Relaxed structures: Fm-3m NaF(100) on P42/mnm MgH2(100)

4 cells of NaF(100) on 3 of MgH2(100), with [001] along [010]; the film is strained by −1.4% and −1.7% in the plane and +0.8% along its normal. The learned potential PET-MAD placed the film on the substrate, for up to three pairs of terminations. DFT then relaxed up to 6 Å on each side of the interface, with the rest of the substrate held and the rest of the film rigid, and the same atoms of each slab alone.

The interface (32 F, 54 H, 27 Mg and 32 Na atoms), relaxed in r2SCAN+rVV10:
145
Lattice="0 4.4675 0 -8.9631 0 0 0 0 51.2" pbc="T T F"
H -7.473 0.658 6.583
H -4.485 0.658 6.583
H -1.498 0.658 6.583
Mg -5.978 0.104 7.549
Mg -2.99 0.104 7.549
Mg -0.003 0.104 7.549
H -7.471 3.487 8.383
H -4.484 3.487 8.383
H -1.496 3.487 8.383
H -5.975 1.291 9.011
H -2.987 1.291 9.011
H 0.001 1.291 9.011
Mg -7.467 2.234 9.822
Mg -4.48 2.234 9.822
Mg -1.492 2.234 9.822
H -8.961 3.107 10.691
H -5.974 3.107 10.691
H -2.986 3.107 10.691
H -7.468 0.877 11.192
H -4.481 0.877 11.192
H -1.493 0.877 11.192
Mg -5.975 0 12.042
Mg -2.988 0 12.042
Mg 0 0 12.042
H -7.469 3.596 12.915
H -4.482 3.596 12.915
H -1.494 3.596 12.915
H -5.975 1.362 13.404
H -2.988 1.362 13.404
H 0 1.362 13.404
Mg -7.469 2.234 14.276
Mg -4.482 2.234 14.276
Mg -1.494 2.234 14.276
H -5.975 3.106 15.148
H -2.988 3.106 15.148
H 0 3.106 15.148
H -7.469 0.872 15.638
H -4.482 0.872 15.638
H -1.494 0.872 15.638
Mg -5.975 0 16.51
Mg -2.988 0 16.51
Mg 0 0 16.51
H -7.469 3.596 17.382
H -4.482 3.596 17.382
H -1.494 3.596 17.382
H -5.975 1.362 17.872
H -2.988 1.362 17.872
H 0 1.362 17.872
Mg -7.469 2.234 18.744
Mg -4.482 2.234 18.744
Mg -1.494 2.234 18.744
H -5.975 3.106 19.616
H -2.988 3.106 19.616
H 0 3.106 19.616
H -7.469 0.872 20.106
H -4.482 0.872 20.106
H -1.494 0.872 20.106
Mg -2.989 0 20.988
Mg -5.967 4.45 20.972
Mg -0.01 4.455 20.969
H -7.475 3.556 21.793
H -4.473 3.563 21.828
H -1.503 3.57 21.826
H -5.947 1.299 22.373
H -2.99 1.343 22.393
H -0.04 1.309 22.374
Mg -7.478 2.186 23.129
Mg -4.452 2.255 23.252
Mg -1.528 2.276 23.251
H -8.942 3.181 23.927
H -6.008 3.159 23.883
H -2.989 3.267 24.111
H -7.465 0.995 24.644
H -1.488 1.091 24.749
H -4.529 1.052 24.762
Mg -5.987 4.287 25.302
Mg -8.962 4.373 25.326
Mg -3.021 0.109 25.741
H -7.476 3.601 26.236
H -4.566 3.566 26.258
H -1.401 3.771 26.37
F -3.19 0.724 27.684
Na -3.256 2.879 28.336
Na -5.504 0.621 28.526
Na -0.997 0.59 28.526
Na -7.741 2.889 28.472
F -7.738 0.668 28.561
F -5.461 2.846 28.695
F -1.052 2.812 28.729
Na -7.739 0.639 30.831
F -3.26 2.869 30.808
F -5.455 0.627 30.855
F -1.051 0.615 30.875
F -7.734 2.873 30.893
Na -5.508 2.862 30.887
Na -1.003 2.851 30.902
Na -3.251 0.635 30.951
F -7.736 0.631 33.17
Na -5.507 0.629 33.176
F -3.257 0.63 33.189
Na -1.005 0.625 33.181
Na -7.736 2.864 33.17
F -5.488 2.862 33.182
Na -3.257 2.864 33.178
F -1.024 2.858 33.188
Na -7.738 0.627 35.48
F -5.497 0.627 35.48
Na -3.256 0.627 35.48
F -1.016 0.627 35.48
F -7.738 2.861 35.48
Na -5.497 2.861 35.48
F -3.256 2.861 35.48
Na -1.016 2.861 35.48
F -7.738 0.627 37.77
Na -5.497 0.627 37.77
F -3.256 0.627 37.77
Na -1.016 0.627 37.77
Na -7.738 2.861 37.77
F -5.497 2.861 37.77
Na -3.256 2.861 37.77
F -1.016 2.861 37.77
Na -7.738 0.627 40.061
F -5.497 0.627 40.061
Na -3.256 0.627 40.061
F -1.016 0.627 40.061
F -7.738 2.861 40.061
Na -5.497 2.861 40.061
F -3.256 2.861 40.061
Na -1.016 2.861 40.061
F -7.731 0.631 42.36
Na -5.492 0.631 42.367
F -3.25 0.631 42.36
Na -1.01 0.631 42.367
Na -7.732 2.865 42.367
F -5.491 2.865 42.36
Na -3.251 2.865 42.367
F -1.009 2.865 42.36
Na -7.738 0.626 44.652
F -5.497 0.626 44.691
Na -3.257 0.626 44.652
F -1.015 0.626 44.691
F -7.737 2.86 44.691
Na -5.497 2.86 44.652
F -3.256 2.86 44.691
Na -1.016 2.86 44.652

The strained slab of Fm-3m NaF(100) alone (32 F and 32 Na atoms), relaxed in r2SCAN+rVV10:
64
Lattice="0 4.4675 0 -8.9631 0 0 0 0 30.24" pbc="T T F"
F -7.745 0.619 7.065
Na -5.504 0.62 7.081
F -3.264 0.617 7.067
Na -1.025 0.617 7.083
Na -7.745 2.853 7.079
F -5.505 2.853 7.063
Na -3.264 2.85 7.081
F -1.023 2.851 7.065
Na -7.747 0.619 9.375
F -5.506 0.62 9.378
Na -3.265 0.617 9.377
F -1.024 0.619 9.379
F -7.746 2.853 9.378
Na -5.505 2.854 9.373
F -3.265 2.852 9.378
Na -1.024 2.853 9.373
F -7.746 0.622 11.68
Na -5.505 0.62 11.679
F -3.264 0.62 11.681
Na -1.023 0.622 11.68
Na -7.745 2.856 11.681
F -5.504 2.855 11.68
Na -3.263 2.852 11.681
F -1.023 2.855 11.68
Na -7.745 0.625 13.982
F -5.504 0.625 13.982
Na -3.264 0.625 13.982
F -1.023 0.625 13.982
F -7.745 2.858 13.982
Na -5.504 2.858 13.982
F -3.264 2.858 13.982
Na -1.023 2.858 13.982
F -7.745 0.625 16.272
Na -5.504 0.625 16.272
F -3.264 0.625 16.272
Na -1.023 0.625 16.272
Na -7.745 2.858 16.272
F -5.504 2.858 16.272
Na -3.264 2.858 16.272
F -1.023 2.858 16.272
Na -7.745 0.625 18.563
F -5.504 0.625 18.563
Na -3.264 0.625 18.563
F -1.023 0.625 18.563
F -7.745 2.858 18.563
Na -5.504 2.858 18.563
F -3.264 2.858 18.563
Na -1.023 2.858 18.563
F -7.738 0.629 20.862
Na -5.499 0.628 20.869
F -3.257 0.629 20.862
Na -1.017 0.628 20.869
Na -7.739 2.862 20.869
F -5.498 2.862 20.862
Na -3.258 2.862 20.869
F -1.016 2.862 20.862
Na -7.745 0.623 23.154
F -5.504 0.624 23.193
Na -3.264 0.623 23.154
F -1.022 0.624 23.193
F -7.744 2.858 23.193
Na -5.504 2.857 23.154
F -3.263 2.858 23.193
Na -1.023 2.857 23.154
